Relaxed structures: amorphous Al58Ta42 oxide

A learned potential made each cell by melting and quenching, and DFT then relaxed it at 0 K.

A cell of the glass, with its volume free (Al20O65Ta14), relaxed in r2SCAN+rVV10:
99
Lattice="11.0136 0 0 0 11.0136 0 0 0 11.0136" pbc="T T T"
O 9.621 5.997 0.258
O 6.834 6.531 0.499
Al 5.506 5.436 0.722
Ta 1.219 10.167 0.657
O 9.842 2.581 0.916
O 2.978 3.485 0.928
O 2.227 0.676 1.195
O 8.516 8.2 1.248
O 5.928 9.551 1.187
O 4.251 6.433 1.391
Al 2.666 7.213 1.426
O 2.357 8.913 1.456
Al 6.775 8.003 1.696
O 5.86 1.387 1.912
Al 9.426 6.751 1.891
O 0.134 7.151 1.913
O 5.508 4.369 2.089
O 10.905 10.221 2.125
Ta 2.572 2.219 2.334
O 10.725 4.722 2.481
Al 6.155 10.819 2.526
Al 6.355 2.889 2.626
O 0.871 2.477 2.745
O 8.036 3.354 2.69
Ta 9.866 3.108 2.812
O 7.859 10.473 2.818
Al 3.979 5.273 2.86
O 2.386 6.182 2.882
Al 0.685 5.993 3.153
O 6.168 7.662 3.241
O 8.714 6.181 3.352
Ta 9.574 10.291 3.438
O 9.73 1.264 3.616
O 3.416 3.72 3.555
O 3.104 1.18 3.902
O 9.49 8.502 4.125
O 5.404 10.377 4.053
O 5.867 2.692 4.328
O 4.748 5.647 4.503
O 0.055 6.045 4.796
Al 5.857 7.038 4.813
O 10.222 3.36 4.862
Ta 9.12 6.849 5.082
Ta 4.698 3.753 5.205
O 10.049 10.671 5.336
Al 10.179 1.571 5.355
O 7.365 6.689 5.618
Ta 2.7 1.034 5.731
O 0.89 1.352 5.815
O 3.131 10.169 5.767
Al 10.849 4.637 5.926
Ta 5.24 10.12 5.862
O 5.19 8.135 6.125
O 3.361 2.873 6.215
O 8.798 1.704 6.489
O 7.03 10.433 6.463
O 4.81 0.911 6.569
O 5.92 4.268 6.575
O 9.654 8.04 6.696
Al 10.291 9.638 6.707
O 9.588 5.598 6.779
O 1.113 4.194 6.926
O 0.903 9.367 7.17
Ta 8.086 0.557 7.737
O 2.618 0.621 7.854
O 4.448 9.756 7.885
Al 9.821 6.886 8.022
Al 4.83 7.926 8
O 9.447 10.382 8.049
Ta 2.446 9.696 8.083
O 5.267 6.242 8.189
Al 1.731 3.501 8.338
O 3.01 7.713 8.289
Ta 4.476 1.197 8.544
Ta 6.045 4.601 8.454
O 5.596 2.73 8.616
O 6.37 0.351 8.753
O 0.249 6.686 9.036
O 8.608 1.744 9.236
O 3.131 2.562 9.161
O 2.521 4.881 9.188
O 7.709 4.96 9.217
Al 2.016 6.534 9.155
O 0.387 2.945 9.326
O 8.738 7.566 9.358
O 5.747 8.45 9.53
O 2.035 9.811 9.873
O 4.472 0.267 10.226
Ta 10.175 1.924 10.24
Al 3.431 3.855 10.328
O 5.048 4.582 10.283
Al 8.144 6.216 10.34
Ta 6.031 10.092 10.272
O 7.92 10.165 10.419
O 10.947 0.308 10.562
Al 9.072 8.899 10.626
O 10.794 8.74 10.846
O 1.892 6.741 10.927
Al 0.129 6.991 10.964

A cell of the glass, with its volume free (Al20O65Ta14), relaxed in r2SCAN+rVV10:
99
Lattice="10.6427 0 0 0 10.6427 0 0 0 10.6427" pbc="T T T"
O 1.44 1.434 0.02
O 8.556 2.887 0.006
Ta 10.064 1.695 0.244
Ta 9.574 8.735 0.223
Ta 9.167 4.985 0.254
Al 6.349 8.202 0.348
O 0.244 4.279 0.401
O 3.143 3.734 0.503
Al 4.62 4.803 0.604
O 3.631 6.33 0.652
O 6.213 6.268 0.742
Ta 3.177 8.158 0.685
O 2.825 10.195 0.661
O 9.438 0.085 0.829
O 4.617 1.43 1.045
Al 2.831 1.271 1.172
O 7.82 8.599 1.232
O 4.875 8.589 1.258
O 5.7 3.991 1.765
O 8.416 4.969 1.938
O 10.522 2.301 1.955
O 10.124 8.102 2.339
Al 5.262 2.434 2.417
O 2.39 8.058 2.547
O 6.688 1.53 2.832
O 2.351 1.727 2.769
Ta 6.728 5.492 2.786
Al 8.454 8.349 2.876
O 4.827 6.005 3.252
Al 0.841 8.581 3.338
O 0.761 10.313 3.431
O 7.445 7.076 3.474
Ta 0.444 1.456 3.552
Al 3.553 7.21 3.604
O 8.59 9.892 3.596
O 4.248 3.191 3.796
O 4.196 0.477 4.204
Ta 7.69 0.77 4.162
O 9.348 1.745 4.205
O 6.808 4.398 4.301
O 2.581 5.899 4.286
Al 4.058 4.838 4.425
Al 3.185 1.921 4.465
O 1.447 2.206 4.982
O 10.269 6.418 5.022
O 4.292 8.042 4.966
O 1.266 8.266 5.049
O 6.546 10.067 4.993
Ta 4.771 9.872 5.481
Al 1.452 6.428 5.607
O 7.297 1.936 5.725
Al 7.187 3.732 5.906
O 4.533 5.276 6.045
O 1.351 4.735 6.245
O 10.348 10.472 6.234
O 3.362 2.389 6.298
Al 1.239 9.585 6.272
O 2.926 10.2 6.293
O 8.341 4.852 6.567
Ta 9.286 6.445 6.561
O 10.303 2.513 6.662
Al 4.415 7.002 6.776
O 5.167 0.573 6.934
O 8.051 7.867 6.854
Ta 1.499 3.075 6.967
O 2.628 7.049 6.953
O 5.402 8.544 7.15
O 6.023 3.404 7.25
Al 3.476 0.938 7.375
Al 6.584 1.562 7.446
O 7.714 0.014 7.47
Ta 9.521 1.042 7.456
Al 4.663 4.438 7.724
O 0.061 6.784 7.686
O 1.773 1.14 7.92
O 1.165 9.176 8.009
O 8.18 2.351 8.111
Ta 7.063 8.952 8.119
O 5.078 6.117 8.232
O 3.047 3.92 8.305
Al 1.666 7.46 8.396
O 0.649 3.417 8.744
O 3.698 0.443 9.129
O 10.317 0.693 9.123
O 8.832 9.076 9.237
O 6.133 1.719 9.259
Al 7.169 3.183 9.384
O 7.891 4.922 9.405
O 6.913 7.503 9.4
O 2.944 8.461 9.449
Ta 1.829 10.403 9.45
Al 6.334 5.866 9.514
O 1.693 6.145 9.577
O 5.526 4.249 9.744
Ta 1.863 4.354 9.869
O 6.114 9.724 9.86
Al 5.182 0.578 10.146
O 9.573 6.781 10.638
O 0.776 9.04 10.583
